Relaxed structures: P42/n Zr3Si(100) on Pm-3m CuAu3(100)

1 cell of Zr3Si(100) on 4 of CuAu3(100), with [001] along [011]; the film is strained by +4.1% and +2.8% in the plane and −2.8% along its normal. The learned potential PET-MAD placed the film on the substrate, for up to three pairs of terminations. DFT then relaxed up to 6 Å on each side of the interface, with the rest of the substrate held and the rest of the film rigid, and the same atoms of each slab alone.

The interface (36 Au, 12 Cu, 12 Si and 36 Zr atoms), relaxed in r2SCAN+rVV10:
96
Lattice="3.9988 3.9988 0 -7.9975 7.9975 0 0 0 40.32" pbc="T T F"
Au 0.001 1.996 6.852
Au -1.998 3.995 6.85
Au 2 3.995 6.85
Au -3.998 5.995 6.852
Au 0.001 5.995 6.852
Au -5.997 7.994 6.85
Au -1.999 7.994 6.85
Au -3.998 9.994 6.852
Cu 0 0.001 8.791
Cu -3.999 4 8.791
Cu 0 4 8.791
Au -2 5.996 8.832
Au 1.999 5.996 8.832
Cu -3.999 7.999 8.791
Au -5.998 9.995 8.832
Au -2 9.995 8.832
Au 0.001 1.999 10.821
Au -1.999 3.998 10.82
Au 2 3.998 10.82
Au -3.998 5.998 10.821
Au 0.001 5.998 10.821
Au -5.998 7.997 10.82
Au -1.999 7.997 10.82
Au -3.998 9.997 10.821
Cu -0.044 3.999 12.57
Cu 3.962 4.026 12.797
Au -5.895 5.98 12.817
Au -1.934 6.053 12.789
Cu -3.987 7.961 12.801
Au 1.808 2.031 12.895
Cu -3.883 3.999 12.871
Au 2.016 5.941 12.896
Au -4.021 9.986 14.531
Au -1.663 4.053 14.594
Au 1.205 4.11 14.77
Au -1.833 7.912 14.769
Au -6.019 7.967 14.796
Au -3.85 5.968 14.887
Cu 0.289 6.468 15.045
Au 3.527 4.124 16.183
Cu -3.951 8.239 16.38
Au 1.345 2.14 16.578
Au -1.607 5.69 16.798
Au -1.564 2.739 16.953
Au -1.656 9.499 16.959
Cu 1.133 4.606 17.56
Cu -6.014 7.877 17.761
Zr 0.024 7.577 18.153
Au -4.442 10.095 18.273
Zr -3.412 6.875 18.617
Zr -0.217 1.114 18.855
Zr -1.055 4.405 19.245
Si 1.601 3.289 19.555
Zr -2.16 9.637 19.698
Si -1.334 6.934 20.463
Zr -5.5 8.652 20.458
Zr 1.352 5.816 20.633
Zr -3.469 4.983 21.155
Zr -4.258 11.324 21.542
Zr 0.088 2.741 21.745
Si -5.624 6.577 22.28
Zr -3.075 8.073 22.372
Zr -0.837 5.822 22.98
Si -2.366 3.262 23.122
Zr -6.1 9.058 23.568
Zr 2.353 4.63 23.865
Zr -3.954 5.388 24.19
Zr -3.157 10.295 24.651
Si -2.027 7.535 24.891
Zr -0.31 3.444 24.983
Si 2.35 2.606 25.84
Zr 0.629 6.693 25.75
Zr -4.518 7.843 26.086
Zr 0.274 0.753 26.542
Zr -2.031 5.51 26.865
Zr -1.576 9.078 27.163
Si -1.317 2.879 27.598
Zr 1.178 4.304 27.733
Zr -4.594 10.082 28.35
Si -6.036 7.588 28.481
Zr 0.169 7.32 28.896
Zr -3.426 6.829 29.19
Zr -0.121 1.168 29.565
Si 1.733 3.231 30.217
Zr -1.076 4.256 30.175
Zr -2.266 9.521 30.307
Si -1.412 6.845 31.138
Zr -5.398 8.552 31.119
Zr 1.391 5.723 31.382
Zr -3.658 4.998 31.954
Zr -4.201 11.248 32.084
Zr 0.394 2.608 32.444
Si -5.68 6.535 32.945
Zr -2.969 8.097 32.965
Si -1.982 3.464 33.35
Zr -0.695 5.832 33.459

The strained slab of P42/n Zr3Si(100) alone (12 Si and 36 Zr atoms), relaxed in r2SCAN+rVV10:
48
Lattice="3.9988 3.9988 0 -7.9975 7.9975 0 0 0 28.8" pbc="T T F"
Zr 0.083 7.662 6.908
Zr -3.367 6.692 7.145
Zr -0.109 1.146 7.511
Zr -1.02 4.297 7.807
Si 1.663 3.231 7.976
Zr -2.219 9.565 8.044
Zr -5.412 8.601 8.765
Si -1.358 6.856 9.009
Zr 1.384 5.791 9.123
Zr -3.511 4.94 9.67
Zr -4.252 11.286 9.988
Zr 0.093 2.783 10.268
Si -5.622 6.557 10.679
Zr -3.083 8.084 10.818
Zr -0.841 5.798 11.493
Si -2.365 3.242 11.61
Zr -6.096 9.056 12.029
Zr 2.357 4.628 12.325
Zr -3.95 5.386 12.65
Zr -3.152 10.293 13.112
Zr -0.305 3.442 13.444
Si -2.023 7.533 13.351
Zr 0.634 6.691 14.211
Si 2.354 2.605 14.301
Zr -4.513 7.841 14.547
Zr 0.279 0.751 15.002
Zr -2.027 5.508 15.325
Zr -1.572 9.076 15.623
Si -1.312 2.878 16.058
Zr 1.183 4.302 16.193
Zr -4.59 10.08 16.81
Si -6.031 7.586 16.941
Zr 0.173 7.318 17.357
Zr -3.422 6.827 17.651
Zr -0.117 1.166 18.025
Zr -1.072 4.255 18.635
Si 1.737 3.23 18.678
Zr -2.261 9.519 18.768
Si -1.407 6.843 19.598
Zr -5.394 8.55 19.579
Zr 1.395 5.721 19.843
Zr -3.653 4.996 20.414
Zr -4.196 11.246 20.544
Zr 0.398 2.606 20.905
Si -5.676 6.533 21.405
Zr -2.965 8.095 21.426
Si -1.977 3.462 21.811
Zr -0.691 5.83 21.92

The interface (36 Au, 12 Cu, 12 Si and 36 Zr atoms), relaxed in r2SCAN+rVV10:
96
Lattice="3.9988 3.9988 0 -7.9975 7.9975 0 0 0 40.32" pbc="T T F"
Au -1.997 5.995 6.787
Au 2.002 5.995 6.787
Au -5.996 9.993 6.787
Au -1.997 9.993 6.787
Cu 0.001 0.002 7.016
Cu -3.998 4 7.016
Cu 0.001 4 7.016
Cu -3.998 7.999 7.016
Au -0.002 2 8.845
Au -2 4 8.846
Au 1.999 4 8.846
Au -4 5.999 8.845
Au -0.002 5.999 8.845
Au -5.999 7.998 8.846
Au -2 7.998 8.846
Au -4 9.997 8.845
Cu -0.005 4.001 10.846
Cu 3.994 4.001 10.846
Cu -4.003 8 10.846
Cu -0.005 8 10.846
Au -1.999 2 10.864
Au 2 2 10.864
Au -5.998 5.999 10.864
Au -1.999 5.999 10.864
Au 0.028 1.978 12.826
Au -2.043 4.034 12.791
Au -0.001 6.054 12.806
Au -2.048 7.974 12.766
Au 2.014 3.993 12.857
Au -5.947 7.955 12.899
Au -3.954 10.023 12.936
Au -4.041 5.924 12.963
Cu -2.054 2.157 14.502
Cu -0.08 4.04 14.483
Cu -0.125 0.135 14.748
Cu -3.803 7.928 14.688
Au -1.812 5.896 14.947
Au -5.914 9.889 14.963
Au -1.301 8.563 15.357
Au -5.995 7.192 15.806
Au 1.742 4.334 16.238
Au -0.374 2.434 16.439
Au -3.118 3.28 16.76
Au -3.921 9.309 16.946
Au -3.612 6.065 16.958
Au -0.734 5.156 17.613
Au -7.84 8.033 17.796
Zr -1.746 7.936 18.182
Au 1.626 2.545 18.421
Zr -5.256 7.346 18.706
Zr 1.918 5.557 18.846
Zr -2.932 4.788 19.362
Si -0.254 3.68 19.677
Zr -4.002 9.976 19.761
Si -3.182 7.305 20.535
Zr 0.596 1.024 20.562
Zr -0.512 6.188 20.754
Zr -5.352 5.352 21.253
Zr 1.887 3.721 21.584
Zr -1.785 3.125 21.824
Zr -4.944 8.445 22.441
Si -3.496 10.94 22.357
Zr -2.711 6.194 23.064
Si -0.239 7.632 23.211
Zr 0.022 1.431 23.647
Zr 0.478 5.001 23.943
Zr -1.83 9.757 24.269
Zr -5.031 10.666 24.73
Si -3.902 7.905 24.969
Zr -2.185 3.814 25.062
Zr -1.245 7.063 25.829
Si 0.475 2.977 25.919
Zr -6.393 8.213 26.165
Zr 2.398 5.123 26.621
Zr -3.906 5.88 26.944
Zr -3.451 9.448 27.242
Si -3.191 3.25 27.677
Zr -0.697 4.674 27.811
Zr 1.529 2.455 28.428
Si -7.91 7.958 28.559
Zr -1.706 7.691 28.975
Zr -5.301 7.199 29.269
Zr 2.003 5.537 29.644
Si -0.142 3.602 30.296
Zr -2.951 4.627 30.254
Zr -4.14 9.891 30.386
Zr 0.725 0.925 31.197
Si -3.286 7.215 31.216
Zr -0.484 6.093 31.461
Zr -1.534 9.367 32.032
Zr 1.922 3.621 32.163
Zr -1.481 2.979 32.523
Zr -4.844 8.467 33.044
Si -3.556 10.904 33.023
Si 0.142 7.834 33.429
Zr -2.57 6.202 33.538

The interface (36 Au, 12 Cu, 12 Si and 36 Zr atoms), relaxed in r2SCAN+rVV10:
96
Lattice="3.9988 3.9988 0 -7.9975 7.9975 0 0 0 40.32" pbc="T T F"
Au 0.001 1.996 6.97
Au -1.998 3.995 6.968
Au 2 3.995 6.968
Au -3.998 5.995 6.97
Au 0.001 5.995 6.97
Au -5.997 7.994 6.968
Au -1.999 7.994 6.968
Au -3.998 9.994 6.97
Cu 0 0.001 8.908
Cu -3.999 4 8.908
Cu 0 4 8.908
Cu -3.999 7.999 8.908
Au -2 5.996 8.95
Au 1.999 5.996 8.95
Au -5.998 9.995 8.95
Au -2 9.995 8.95
Au 0.001 1.999 10.939
Au -1.999 3.998 10.938
Au 2 3.998 10.938
Au -3.998 5.998 10.939
Au 0.001 5.998 10.939
Au -5.998 7.997 10.938
Au -1.999 7.997 10.938
Au -3.998 9.997 10.939
Au 2.02 2.067 12.885
Cu 3.953 4.035 12.884
Cu -3.967 7.978 12.877
Au -2.01 9.924 12.888
Au -2.07 2.072 12.989
Cu -3.983 3.984 12.993
Cu -0.006 4.043 12.976
Au -1.929 5.949 12.975
Au -5.988 7.966 14.698
Au 0.039 2.034 14.801
Au -4.016 6.026 14.852
Au -2.078 7.978 14.941
Au -3.983 9.985 14.884
Au 2.01 4.033 14.955
Au -2.009 4.098 15.166
Au -0.005 6.067 15.173
Cu -7.839 7.98 16.673
Cu -0.377 8.323 16.748
Cu 0.132 3.838 16.832
Au -5.864 9.68 16.905
Cu -5.119 7.073 17.003
Au -1.578 1.882 17.092
Au -3.147 9.77 17.718
Si -2.308 4.409 17.844
Au -2.695 6.958 17.758
Zr -0.038 6.056 18.288
Zr 2.2 3.668 18.825
Si 0.754 1.176 18.91
Zr -4.896 5.041 19.291
Zr -4.599 8.312 19.553
Zr -1.157 2.919 19.819
Zr -2.127 5.91 20.466
Zr -3.357 11.056 20.613
Si 0.643 4.918 20.66
Zr 1.478 2.153 21.432
Si -2.473 8.451 21.512
Zr 0.298 7.396 21.765
Zr -4.645 6.532 22.214
Zr 2.642 4.769 22.589
Zr -0.927 4.419 22.905
Si -6.726 8.132 23.291
Zr -4.17 9.635 23.423
Zr -1.942 7.413 24.038
Si -3.446 4.842 24.174
Zr 0.813 2.64 24.608
Zr 1.268 6.209 24.904
Zr -5.038 6.967 25.23
Zr 3.756 3.877 25.691
Si -3.112 9.113 25.93
Zr -1.395 5.022 26.023
Zr -0.455 8.271 26.79
Si 1.265 4.185 26.88
Zr -5.603 9.422 27.126
Zr -0.81 2.332 27.582
Zr -3.116 7.089 27.904
Zr -2.661 10.657 28.202
Si -2.391 4.466 28.627
Zr 0.071 5.898 28.746
Zr 2.337 3.637 29.414
Si 0.886 1.154 29.542
Zr -4.854 4.939 29.98
Zr -4.51 8.384 30.258
Zr -1.225 2.778 30.548
Zr -2.142 5.885 31.128
Si 0.624 4.848 31.25
Zr -3.26 11.072 31.431
Zr 1.463 2.191 32.163
Si -2.411 8.473 32.256
Zr 0.287 7.402 32.416
Zr -4.621 6.526 32.768
Zr 2.659 5.059 33.08
Zr -0.836 4.036 33.354

The strained slab of P42/n Zr3Si(100) alone (12 Si and 36 Zr atoms), relaxed in r2SCAN+rVV10:
48
Lattice="3.9988 3.9988 0 -7.9975 7.9975 0 0 0 28.8" pbc="T T F"
Zr -0.111 5.829 6.933
Si -2.78 4.152 7.095
Zr 2.242 3.609 7.34
Si 0.938 1.157 7.371
Zr -1.145 9.13 7.873
Zr -4.542 8.414 8.238
Zr -1.05 2.658 8.413
Zr -2.151 5.975 8.987
Si 0.663 4.824 9.219
Zr -3.351 11.141 9.214
Zr 1.512 2.173 10.034
Si -2.457 8.484 10.117
Zr 0.337 7.421 10.158
Zr -4.598 6.55 10.782
Zr 2.682 4.837 11.162
Zr -0.95 4.352 11.444
Si -6.711 8.113 11.859
Zr -4.155 9.616 11.991
Zr -1.927 7.394 12.607
Si -3.431 4.823 12.742
Zr 0.828 2.62 13.177
Zr 1.283 6.19 13.473
Zr -5.024 6.948 13.798
Zr 3.771 3.858 14.26
Si -3.097 9.094 14.499
Zr -1.38 5.003 14.592
Si 1.28 4.166 15.448
Zr -0.44 8.252 15.359
Zr -5.588 9.403 15.695
Zr -0.796 2.313 16.15
Zr -3.101 7.069 16.473
Zr -2.646 10.638 16.771
Si -2.376 4.447 17.196
Zr 0.085 5.879 17.315
Zr 2.352 3.618 17.983
Si 0.901 1.135 18.111
Zr -4.839 4.92 18.549
Zr -4.495 8.365 18.826
Zr -1.21 2.759 19.117
Zr -2.127 5.866 19.696
Si 0.639 4.829 19.819
Zr -3.245 11.053 19.999
Zr 1.478 2.172 20.731
Si -2.396 8.453 20.824
Zr 0.302 7.383 20.985
Zr -4.606 6.507 21.337
Zr 2.674 5.04 21.648
Zr -0.821 4.017 21.922
